Relaxed surfaces of ZnSr7Ir16O48 (Cm)

Miller indices refer to the conventional cell with roughly a = 10.3 Å, b = 18.5 Å, c = 10.6 Å, beta = 89.4°. A slab's termination, or an adsorbate's site, needn't be the most stable one. Unless it was free, the lattice is the bulk crystal's, which may come from another functional.

A (11-1) slab (32 Ir, 96 O, 14 Sr and 2 Zn atoms, net moment 5.2 μB), relaxed in r2SCAN with the first 55 atoms held:
144
Lattice="10.4714 0 0 5.174 13.8264 0 0 0 28.014" pbc="T T F"
Ir 10.441 3.911 11.685
Ir 5.193 3.959 11.697
Ir 7.74 10.933 11.692
Ir 13.069 10.893 11.728
O 0.933 2.148 12.021
O 8.717 9.266 11.973
O 6.167 2.282 12.054
O 3.565 9.209 12.051
Sr 7.842 6.915 12.255
Sr 13.044 6.89 12.267
Sr 10.472 13.791 12.342
O 6.825 4.63 12.513
O 12.078 4.553 12.499
O 9.374 11.564 12.541
O 14.599 11.494 12.679
Ir 2.601 2.879 12.848
Ir 10.37 9.909 12.816
Ir 7.817 2.935 12.85
Ir 5.175 9.868 12.903
O 3.271 1.112 13.319
O 8.405 1.161 13.304
O 5.874 8.068 13.328
O 11.091 8.135 13.294
O 4.2 3.809 13.413
O 9.464 3.8 13.403
O 6.806 10.776 13.411
O 12.014 10.831 13.366
O 3.593 6.972 14.606
O 8.821 6.958 14.601
O 1.972 2.684 14.68
O 7.21 2.747 14.695
O 4.596 9.643 14.74
O 9.733 9.655 14.656
O 6.231 13.736 14.712
O 11.439 13.764 14.664
Ir 7.873 0.946 15.135
Ir 10.438 7.89 15.107
Ir 2.629 0.905 15.162
Ir 5.256 7.838 15.178
O 8.829 13.1 15.436
O 14.052 13.13 15.403
O 6.257 6.156 15.515
O 11.428 6.216 15.451
Sr 13.066 10.868 15.641
Sr 5.199 3.862 15.748
Sr 10.463 3.878 15.712
Sr 7.769 10.852 15.702
O 6.892 8.511 15.976
O 12.054 8.583 16.044
O 4.244 1.546 16.077
O 9.466 1.583 16.056
Ir 7.869 6.841 16.349
Ir 2.595 6.859 16.284
Ir 10.44 13.728 16.33
Ir 5.173 13.752 16.307
O 10.431 1.817 7.45
O 14.168 12.97 7.744
O 11.449 6.044 7.755
O 6.224 6.072 7.773
O 7.407 8.765 7.77
O 12.562 8.762 7.756
O 8.851 13.187 7.827
O 4.983 1.947 7.981
Ir 10.41 0.265 8.225
Ir 12.952 7.113 8.318
Ir 7.745 7.108 8.352
Ir 5.253 0.234 8.451
O 3.523 5.447 8.472
O 8.752 5.426 8.511
O 6.155 12.371 8.548
O 11.445 12.377 8.515
Sr 2.681 3.065 8.833
Sr 7.754 3.126 8.873
Sr 5.279 9.993 8.885
Sr 10.475 9.97 8.94
O 7.115 0.782 9.012
O 4.257 7.711 9.08
O 9.522 7.667 9.138
O 1.624 0.834 9.299
Ir 10.415 5.949 9.383
Ir 5.152 6.009 9.38
Ir 7.768 12.928 9.403
Ir 13.104 12.887 9.4
O 11.072 4.129 9.827
O 8.418 11.088 9.842
O 5.825 4.209 9.855
O 13.692 11.062 9.889
O 12.072 6.845 9.971
O 6.803 6.921 9.982
O 14.851 13.671 10.016
O 9.498 13.704 10.058
O 3.575 3.027 11.117
O 8.783 3.053 11.108
Zn 0.626 0.446 11.247
O 4.498 5.72 11.237
O 6.08 10.043 11.158
O 11.416 9.961 11.166
O 12.394 12.648 11.203
O 7.037 12.758 11.233
O 9.797 5.687 11.262
O 6.875 0.897 16.834
O 3.279 5.083 16.784
O 11.072 11.93 16.811
O 5.798 11.958 16.784
O 1.647 0.88 16.853
O 8.632 5.123 16.873
O 4.285 7.701 16.887
O 9.557 7.81 16.9
O 6.157 4.049 18
O 11.408 3.966 18.006
O 8.719 10.869 18.048
O 13.918 11.042 17.981
O 12.35 6.738 18.118
Zn 11.067 8.228 18.08
O 7.189 6.653 18.165
O 9.822 13.51 18.198
O 15.048 13.635 18.16
Ir 2.631 4.875 18.616
Ir 10.408 11.668 18.621
Ir 5.226 11.772 18.625
Ir 7.857 4.847 18.678
O 6.079 10.071 18.787
O 8.732 3.122 18.868
O 3.491 3.163 18.856
O 11.304 9.873 18.983
Sr 2.632 0.825 19.058
Sr 7.759 0.827 19.101
Sr 5.253 7.79 19.219
O 4.27 5.439 19.501
O 6.882 12.273 19.459
O 12.013 12.282 19.506
Ir 5.264 3.738 19.641
Ir 10.505 3.777 19.614
Ir 13.107 10.6 19.632
O 9.471 5.311 19.715
Ir 7.833 10.517 19.755
O 5.603 2.075 20.199
O 12.08 4.742 20.209
O 13.65 9 20.183
O 14.614 11.685 20.197
O 6.804 4.723 20.266
O 9.328 11.5 20.283
O 10.743 2.205 20.379
O 7.62 8.995 20.53

A (111) slab (32 Ir, 96 O, 14 Sr and 2 Zn atoms, net moment 3.7 μB), relaxed in r2SCAN with the first 57 atoms held:
144
Lattice="10.4714 0 0 -5.1974 13.9086 0 0 0 28.1485" pbc="T T F"
O 7.103 7.296 11.5
Ir 0.018 2.099 11.798
Ir 5.223 2.119 11.825
Ir 2.672 9.031 11.822
Ir -2.602 9.094 11.848
O 1.017 3.748 12.04
O 6.281 3.704 12.007
O -1.604 10.745 12.168
O 3.623 10.752 12.154
Sr 0.05 6.049 12.353
Sr -2.625 13.076 12.375
Sr 2.645 13.085 12.401
O -0.92 8.401 12.59
O 1.627 1.488 12.711
O 6.843 1.48 12.729
O 4.356 8.367 12.679
Ir 7.853 3.134 12.938
Zn 5.806 7.066 12.947
Ir 2.626 3.156 12.982
Ir 0.059 10.07 12.956
Ir 5.24 10.135 13.017
O 3.158 4.946 13.422
O 8.495 4.938 13.372
O 0.676 11.877 13.413
O 9.468 2.147 13.461
O 4.219 2.163 13.501
O 1.695 9.196 13.525
O 5.893 11.903 13.484
O 6.856 9.119 13.588
O 6.157 6.097 14.56
O 0.919 6.048 14.689
O -1.633 13.004 14.703
O 1.963 3.37 14.823
O 7.196 3.393 14.764
O -0.601 10.281 14.802
O 4.536 10.364 14.824
O 3.519 13.074 14.769
Ir 2.57 5.178 15.239
Ir 7.825 5.186 15.183
Ir -0.022 12.077 15.251
Ir 5.172 12.158 15.304
O -1.686 6.87 15.572
O 3.531 6.867 15.59
O -4.283 13.776 15.599
O 0.877 13.776 15.658
Sr -0.049 2.187 15.8
Sr 5.215 2.221 15.821
Sr -2.602 9.236 15.906
Sr 2.571 9.177 15.882
O -1.048 4.511 16.037
O 4.217 4.522 16.029
O -3.655 11.499 16.15
O 1.609 11.461 16.09
Ir -0.054 6.195 16.398
Ir 5.193 6.213 16.351
Ir -2.6 13.116 16.414
Ir 2.543 13.147 16.459
O 6.257 0.048 7.838
O 2.212 11.143 7.845
O -0.559 4.302 7.87
O 4.933 4.364 7.917
O -1.678 6.979 7.926
O -4.273 13.746 7.897
O 3.621 6.919 7.985
O -2.927 11.139 7.98
Ir 2.443 12.802 8.383
Ir -0.137 5.931 8.471
Ir -2.71 12.841 8.473
O 3.472 0.615 8.624
O 8.731 0.625 8.638
O 0.905 7.592 8.6
O 6.138 7.589 8.648
Ir 5.162 5.963 8.655
Sr 7.852 3.026 9.047
Sr 0.034 9.953 9.017
Sr 2.67 3.023 9.11
Sr 5.273 10.023 9.078
O 1.615 5.289 9.247
O -0.855 12.306 9.159
O 6.962 5.336 9.328
O 4.203 12.267 9.261
Ir 10.326 0.05 9.49
Ir 5.181 0.104 9.481
Ir 2.524 6.98 9.541
Ir 7.821 7.041 9.572
O 0.599 1.874 9.942
O 5.767 1.921 9.921
O 3.305 8.795 9.996
O -1.974 8.854 10.001
O -0.965 6.211 10.147
O -3.612 13.098 10.112
O 1.678 13.264 10.099
O 4.193 6.099 10.204
O 1.047 9.968 11.239
O 9.806 0.304 11.335
O 4.517 0.369 11.34
O 3.624 3.102 11.3
O 8.855 3.056 11.262
O 6.237 10.012 11.3
O 1.923 7.3 11.365
O 3.381 0.934 16.923
O 8.506 0.968 16.945
O 6.819 5.272 16.893
O 5.938 7.927 16.882
O 0.609 7.953 16.879
O 1.58 5.283 16.976
O 4.191 12.191 16.996
O -0.933 12.221 17.053
O 6.036 1.82 18.102
O 0.919 2.084 18.094
O 3.519 8.947 18.123
O 4.585 6.32 18.191
O -0.728 6.434 18.214
O -1.638 9.237 18.244
O -3.261 13.372 18.248
O 1.897 13.29 18.348
Zn -0.029 13.41 18.295
Ir 2.623 1.25 18.722
Ir 5.215 8.134 18.741
Ir 7.833 1.234 18.763
Ir 0.053 8.222 18.768
O 3.483 2.924 19.034
O 8.742 2.938 18.973
O 1.045 9.788 18.993
O 6.13 9.823 18.993
Sr 7.793 5.199 19.137
Sr 2.579 5.277 19.215
Sr 5.179 12.198 19.21
O 4.302 0.652 19.568
O 9.496 0.721 19.625
O 1.67 7.579 19.639
O 6.867 7.521 19.709
Ir 0.071 2.398 19.767
Ir 5.315 2.494 19.795
Ir -2.62 9.101 19.809
Ir 2.749 9.259 19.834
O 1.511 1.305 20.322
O 0.299 4.07 20.286
O 5.458 4.164 20.33
O -1.041 8.062 20.307
O 4.151 8.062 20.344
O 6.805 1.532 20.378
O 3.222 10.86 20.403
O -2.665 10.327 21.025
